Relaxed structures: Sn(100) on ZrN(001) (rock salt structure)

The metal film is strained to fit the substrate, and the learned potential PET-MAD placed it. DFT then relaxed the substrate's upper half and the film's two nearest planes, with the rest of the film rigid.

The strained film alone (48 Sn atoms), relaxed in r2SCAN+rVV10:
48
Lattice="-6.4731 0 0 -3.2365 -16.1826 0 0 0 29.8864" pbc="T T F"
Sn -8.071 -14.096 15.299
Sn -4.846 -14.027 15.333
Sn -4.86 -8.68 15.333
Sn -8.11 -8.615 15.301
Sn -1.613 -3.309 15.347
Sn -4.862 -3.216 15.349
Sn -3.207 -11.361 15.427
Sn -6.506 -11.347 15.425
Sn -6.427 -5.979 15.402
Sn -3.275 -5.964 15.405
Sn -3.203 -0.561 15.406
Sn -6.524 -0.547 15.403
Sn -4.788 -14.13 18.291
Sn -8.153 -13.975 18.263
Sn -8.029 -8.737 18.266
Sn -4.922 -8.581 18.291
Sn -4.784 -3.341 18.305
Sn -1.691 -3.189 18.304
Sn -6.414 -11.456 18.368
Sn -3.296 -11.255 18.369
Sn -3.18 -6.061 18.359
Sn -6.533 -5.858 18.355
Sn -6.416 -0.672 18.356
Sn -3.295 -0.468 18.36
Sn -7.892 -14.394 21.327
Sn -5.06 -13.72 21.327
Sn -3.038 -11.697 21.327
Sn -6.679 -11.023 21.327
Sn -4.656 -9 21.327
Sn -1.824 -8.325 21.327
Sn -6.274 -6.303 21.327
Sn -3.442 -5.628 21.327
Sn -1.419 -3.605 21.327
Sn -5.06 -2.931 21.327
Sn -3.038 -0.908 21.327
Sn -0.206 -0.234 21.327
Sn -4.656 -14.394 24.261
Sn -8.297 -13.72 24.261
Sn -6.274 -11.697 24.261
Sn -3.442 -11.023 24.261
Sn -7.892 -9 24.261
Sn -5.06 -8.326 24.261
Sn -3.038 -6.303 24.261
Sn -6.679 -5.628 24.261
Sn -4.656 -3.606 24.261
Sn -1.824 -2.931 24.261
Sn -6.274 -0.908 24.261
Sn -3.442 -0.234 24.261

The substrate's slab alone (40 N and 40 Zr atoms), relaxed in r2SCAN+rVV10:
80
Lattice="-6.4731 0 0 -3.2365 -16.1826 0 0 0 29.8864" pbc="T T F"
N -6.473 -12.947 5.5
N -3.236 -12.947 5.5
N -6.473 -9.71 5.5
N -3.236 -9.71 5.5
N -6.473 -6.474 5.5
N -3.236 -6.474 5.5
N -6.473 -3.237 5.5
N -3.236 -3.237 5.5
N -3.236 -0.001 5.5
N 0 -0.001 5.5
Zr -8.091 -14.565 5.649
Zr -4.855 -14.565 5.649
Zr -8.091 -11.328 5.649
Zr -4.855 -11.328 5.649
Zr -4.855 -8.092 5.649
Zr -1.618 -8.092 5.649
Zr -4.855 -4.855 5.649
Zr -1.618 -4.855 5.649
Zr -4.855 -1.619 5.649
Zr -1.618 -1.619 5.649
N -8.091 -14.565 7.828
N -4.855 -14.565 7.828
Zr -6.473 -12.946 7.828
Zr -3.236 -12.946 7.828
N -8.091 -11.328 7.828
N -4.855 -11.328 7.828
Zr -6.473 -9.71 7.828
Zr -3.236 -9.71 7.828
N -4.855 -8.091 7.828
N -1.618 -8.091 7.828
Zr -6.473 -6.473 7.828
Zr -3.236 -6.473 7.828
N -4.855 -4.855 7.828
N -1.618 -4.855 7.828
Zr -6.473 -3.236 7.828
Zr -3.236 -3.236 7.828
N -4.855 -1.618 7.828
N -1.618 -1.618 7.828
Zr -3.236 0 7.828
Zr 0 0 7.828
Zr -8.092 -14.565 10.106
Zr -4.855 -14.565 10.106
N -6.474 -12.947 10.146
N -3.237 -12.947 10.146
Zr -8.092 -11.328 10.106
Zr -4.855 -11.328 10.106
N -6.474 -9.71 10.146
N -3.237 -9.71 10.146
Zr -4.855 -8.092 10.106
Zr -1.619 -8.092 10.106
N -6.474 -6.474 10.146
N -3.237 -6.474 10.146
Zr -4.855 -4.855 10.106
Zr -1.619 -4.855 10.106
N -6.474 -3.237 10.146
N -3.237 -3.237 10.146
Zr -4.855 -1.619 10.106
Zr -1.619 -1.619 10.106
N -3.237 -0.001 10.146
N -0.001 -0.001 10.146
Zr -6.474 -12.947 12.307
Zr -3.237 -12.947 12.307
Zr -6.474 -9.711 12.307
Zr -3.237 -9.711 12.307
Zr -6.474 -6.474 12.307
Zr -3.237 -6.474 12.307
Zr -6.474 -3.237 12.307
Zr -3.237 -3.237 12.307
Zr -3.237 -0.001 12.307
Zr -0.001 -0.001 12.307
N -8.092 -14.566 12.452
N -4.856 -14.566 12.452
N -8.092 -11.329 12.452
N -4.856 -11.329 12.452
N -4.856 -8.092 12.452
N -1.619 -8.092 12.452
N -4.856 -4.856 12.452
N -1.619 -4.856 12.452
N -4.856 -1.619 12.452
N -1.619 -1.619 12.452

The strained film alone (48 Sn atoms), relaxed in r2SCAN+rVV10:
48
Lattice="-6.4731 0 0 -3.2365 -16.1826 0 0 0 29.8864" pbc="T T F"
Sn -4.939 -14.085 14.648
Sn -6.558 -11.388 14.648
Sn -8.176 -8.691 14.648
Sn -3.321 -5.994 14.648
Sn -4.939 -3.297 14.648
Sn -6.558 -0.6 14.648
Sn -8.045 -14.239 14.65
Sn -3.191 -11.542 14.65
Sn -4.809 -8.845 14.65
Sn -6.427 -6.148 14.65
Sn -1.572 -3.451 14.65
Sn -3.191 -0.754 14.65
Sn -4.799 -14.262 17.598
Sn -8.179 -14.064 17.6
Sn -6.417 -11.565 17.598
Sn -3.324 -11.367 17.6
Sn -8.035 -8.868 17.598
Sn -4.943 -8.67 17.6
Sn -3.18 -6.171 17.598
Sn -6.561 -5.973 17.6
Sn -4.799 -3.474 17.598
Sn -1.706 -3.276 17.6
Sn -6.417 -0.777 17.598
Sn -3.324 -0.579 17.6
Sn -7.906 -14.502 20.604
Sn -5.074 -13.828 20.604
Sn -3.051 -11.805 20.604
Sn -6.692 -11.131 20.604
Sn -4.67 -9.108 20.604
Sn -1.838 -8.434 20.604
Sn -6.288 -6.411 20.604
Sn -3.456 -5.737 20.604
Sn -1.433 -3.714 20.604
Sn -5.074 -3.04 20.604
Sn -3.051 -1.017 20.604
Sn -0.219 -0.343 20.604
Sn -4.67 -14.502 23.538
Sn -8.311 -13.828 23.538
Sn -6.288 -11.805 23.538
Sn -3.456 -11.131 23.538
Sn -7.906 -9.108 23.538
Sn -5.074 -8.434 23.538
Sn -3.051 -6.411 23.538
Sn -6.692 -5.737 23.538
Sn -4.67 -3.714 23.538
Sn -1.838 -3.04 23.538
Sn -6.288 -1.017 23.538
Sn -3.456 -0.343 23.538
